Relaxed structures from a DFT study of a vacancy of Al next to a vacancy of As in AlAs (F-43m)

They can include metastable forms and reference structures, such as a clean host or a free molecule. Learned potentials proposed many of the starting structures, and made any amorphous part.

A periodic cell (127 Al and 127 As atoms), relaxed in r2SCAN:
254
Lattice="-11.3575 11.3575 11.3575 11.3575 -11.3575 11.3575 11.3575 11.3575 -11.3575" pbc="T T T"
Al 10.994 8.22 -8.22
As 12.799 7.093 -7.093
As 9.883 10.007 -7.092
Al 11.343 5.652 -5.651
Al 8.487 8.525 -5.662
As 7.095 4.261 -4.261
As 12.786 4.253 -4.253
As 9.932 7.104 -4.26
As 7.082 9.95 -4.251
Al 5.655 2.848 -2.848
Al 11.355 2.834 -2.834
Al 17.069 2.817 -2.817
Al 8.509 5.677 -2.837
Al 14.204 5.673 -2.827
Al 5.669 8.515 -2.838
Al 11.348 8.509 -2.818
Al 8.518 11.362 -2.841
Al 5.68 14.195 -2.848
As 7.088 1.426 -1.425
As 12.781 1.421 -1.421
As 18.497 1.411 -1.411
As 4.257 4.268 -1.418
As 9.937 4.261 -1.421
As 15.628 4.253 -1.422
As 7.099 7.105 -1.42
As 12.779 7.095 -1.414
As 4.254 9.938 -1.418
As 9.933 9.943 -1.416
As 7.096 12.779 -1.42
As 4.252 15.618 -1.424
As 1.303 1.269 -1.269
Al 2.73 2.821 -0.121
Al 5.707 -0.01 0.011
Al 11.364 0.001 -0.001
Al 17.059 0.011 -0.01
Al 8.516 2.839 -0.004
Al 14.205 2.84 0.001
Al 5.667 5.686 -0.009
Al 11.355 5.677 0.007
Al 2.831 8.51 -0.006
Al 8.514 8.52 0.005
Al -0.001 11.351 -0.001
Al 5.68 11.351 -0.001
Al 2.848 14.176 -0.009
Al 0.01 17.008 0.011
As -1.27 1.269 1.304
As 7.129 -1.416 1.416
As 12.78 -1.418 1.419
As 18.47 -1.411 1.411
As 9.941 1.424 1.415
As 15.623 1.423 1.416
As 4.264 1.474 1.351
As 1.41 4.245 1.411
As 7.106 4.275 1.408
As 12.78 4.261 1.419
As 4.253 7.098 1.42
As 9.939 7.103 1.42
As 1.418 9.935 1.419
As 7.096 9.939 1.424
As 4.262 12.772 1.422
As 1.415 15.586 1.416
Al 19.893 0.121 2.731
Al -0.122 2.821 2.731
Al 5.724 -2.824 2.824
Al 11.367 -2.84 2.841
Al 17.046 -2.816 2.817
Al 8.538 0.009 2.849
Al 14.205 0.006 2.832
Al 11.361 2.843 2.838
Al 17.044 2.85 2.834
Al 5.694 2.87 2.833
Al 2.816 5.669 2.817
Al 8.519 5.688 2.843
Al 14.195 5.686 2.841
Al -0.007 8.51 2.832
Al 5.671 8.517 2.839
Al 11.351 8.526 2.848
Al 2.84 11.348 2.841
Al 8.517 11.356 2.849
Al -0.01 14.176 2.849
Al 5.684 14.184 2.847
Al 2.823 16.99 2.824
Al 3.137 0.363 3.138
As 7.095 -4.259 4.26
As 12.773 -4.264 4.264
As 18.451 -4.252 4.252
As 4.264 -1.442 4.265
As 9.942 -1.422 4.263
As 15.616 -1.419 4.254
As 7.096 1.425 4.253
As 12.777 1.418 4.255
As 18.447 1.418 4.258
As 1.35 1.473 4.265
As -1.419 4.268 4.258
As 4.251 4.263 4.252
As 9.937 4.258 4.253
As 15.613 4.263 4.257
As 1.419 7.098 4.253
As 7.094 7.101 4.257
As 12.776 7.104 4.259
As -1.419 9.938 4.255
As 4.263 9.941 4.264
As 9.934 9.942 4.267
As 1.421 12.772 4.263
As 7.103 12.779 4.271
As -1.425 15.618 4.253
As 4.259 15.619 4.26
Al 5.687 -5.687 5.688
Al 11.366 -5.694 5.694
Al 17.031 -5.676 5.676
Al 2.823 -2.824 5.725
Al 8.53 -2.847 5.685
Al 14.198 -2.838 5.672
Al 0.01 -0.01 5.708
Al 5.705 0.014 5.706
Al 11.364 0.001 5.681
Al 17.029 0.01 5.667
Al -2.849 2.848 5.655
Al 8.519 2.848 5.681
Al 14.199 2.838 5.67
Al 2.832 2.87 5.695
Al -0.01 5.686 5.667
Al 5.675 5.684 5.676
Al 11.347 5.69 5.672
Al -2.839 8.515 5.67
Al 2.838 8.517 5.672
Al 8.507 8.523 5.688
Al 5.693 11.349 5.694
Al -0.002 11.351 5.681
Al -2.849 14.195 5.681
Al 2.846 14.184 5.685
As 7.102 -7.103 7.103
As 12.763 -7.117 7.117
As 4.259 -4.259 7.096
As 9.935 -4.271 7.104
As 15.614 -4.257 7.095
As 1.415 -1.416 7.13
As 7.104 -1.429 7.105
As 12.776 -1.423 7.097
As -1.426 1.426 7.089
As 4.252 1.425 7.097
As 9.935 1.42 7.097
As 15.61 1.42 7.1
As -4.262 4.261 7.096
As 1.407 4.275 7.106
As 7.096 4.262 7.097
As 12.764 4.251 7.083
As -1.421 7.105 7.1
As 4.256 7.101 7.095
As 9.939 7.1 7.09
As 1.423 9.939 7.097
As -4.252 9.95 7.083
As 7.117 9.951 7.117
As -1.421 12.779 7.097
As 4.27 12.779 7.104
Al 8.54 -5.712 8.54
Al 14.191 -5.687 8.508
Al 5.684 -2.847 8.531
Al 11.358 -2.848 8.517
Al 2.848 0.009 8.539
Al 8.523 0.002 8.524
Al 14.194 -0.004 8.515
Al -0.005 2.839 8.517
Al 5.68 2.848 8.52
Al 11.353 2.841 8.519
Al -2.838 5.677 8.51
Al 2.842 5.688 8.52
Al 8.509 5.702 8.51
Al 14.19 5.663 8.488
Al -5.663 8.525 8.488
Al 0.004 8.52 8.515
Al 5.687 8.523 8.508
Al 11.236 8.627 8.536
Al -2.842 11.362 8.519
Al 2.848 11.356 8.517
Al 11.436 -8.606 8.606
Al 8.605 11.279 8.606
As 9.945 -7.14 9.946
As 7.103 -4.271 9.936
As 12.773 -4.266 9.935
As 4.262 -1.422 9.943
As 9.936 -1.425 9.937
As 1.414 1.424 9.942
As 7.096 1.42 9.936
As 12.772 1.416 9.934
As -1.422 4.261 9.937
As 4.252 4.258 9.938
As 9.931 4.269 9.932
As -4.261 7.104 9.933
As 1.419 7.103 9.94
As 7.089 7.1 9.94
As 12.708 7.092 9.884
As -1.417 9.943 9.934
As 4.266 9.942 9.935
As -7.093 10.007 9.884
As 10.088 10.054 10.088
Al -8.221 8.22 10.995
Al 8.536 8.627 11.237
Al 11.346 -5.702 11.347
Al -5.652 5.652 11.344
Al 5.671 5.69 11.348
Al -2.819 8.509 11.348
Al 8.605 -8.606 11.436
Al 5.693 -5.694 11.366
Al 2.84 -2.84 11.367
Al 8.517 -2.848 11.359
Al -0.001 0.001 11.365
Al 5.68 0.002 11.365
Al -2.834 2.834 11.356
Al 2.837 2.843 11.362
Al 8.518 2.841 11.354
Al 0.006 5.677 11.356
Al 2.847 8.526 11.352
As 9.883 7.092 12.709
As 7.117 -7.117 12.764
As 4.263 -4.263 12.774
As 9.934 -4.266 12.774
As 1.418 -1.418 12.78
As 7.096 -1.423 12.777
As -1.421 1.421 12.782
As 4.254 1.418 12.778
As 9.933 1.416 12.773
As -4.254 4.253 12.787
As 1.418 4.26 12.781
As 7.082 4.251 12.765
As -7.093 7.093 12.8
As -1.415 7.095 12.78
As 4.259 7.104 12.777
Al 8.507 -5.687 14.192
Al 5.671 -2.838 14.199
Al 2.831 0.006 14.206
Al 8.514 -0.004 14.195
Al 0.001 2.84 14.206
Al 5.669 2.838 14.2
Al -2.827 5.673 14.205
Al 2.84 5.686 14.196
Al 8.487 5.663 14.191
As 7.094 -4.257 15.614
As 4.253 -1.419 15.617
As 1.415 1.423 15.624
As 7.099 1.42 15.611
As -1.423 4.253 15.629
As 4.256 4.263 15.614
Al 5.675 -5.676 17.032
Al 2.816 -2.816 17.047
Al 5.667 0.01 17.03
Al 2.834 2.85 17.045
Al -0.011 0.011 17.06
Al -2.818 2.817 17.07
As 4.257 1.418 18.448
As 4.251 -4.252 18.452
As 1.41 -1.411 18.471
As -1.412 1.411 18.498
Al 2.73 0.121 19.894
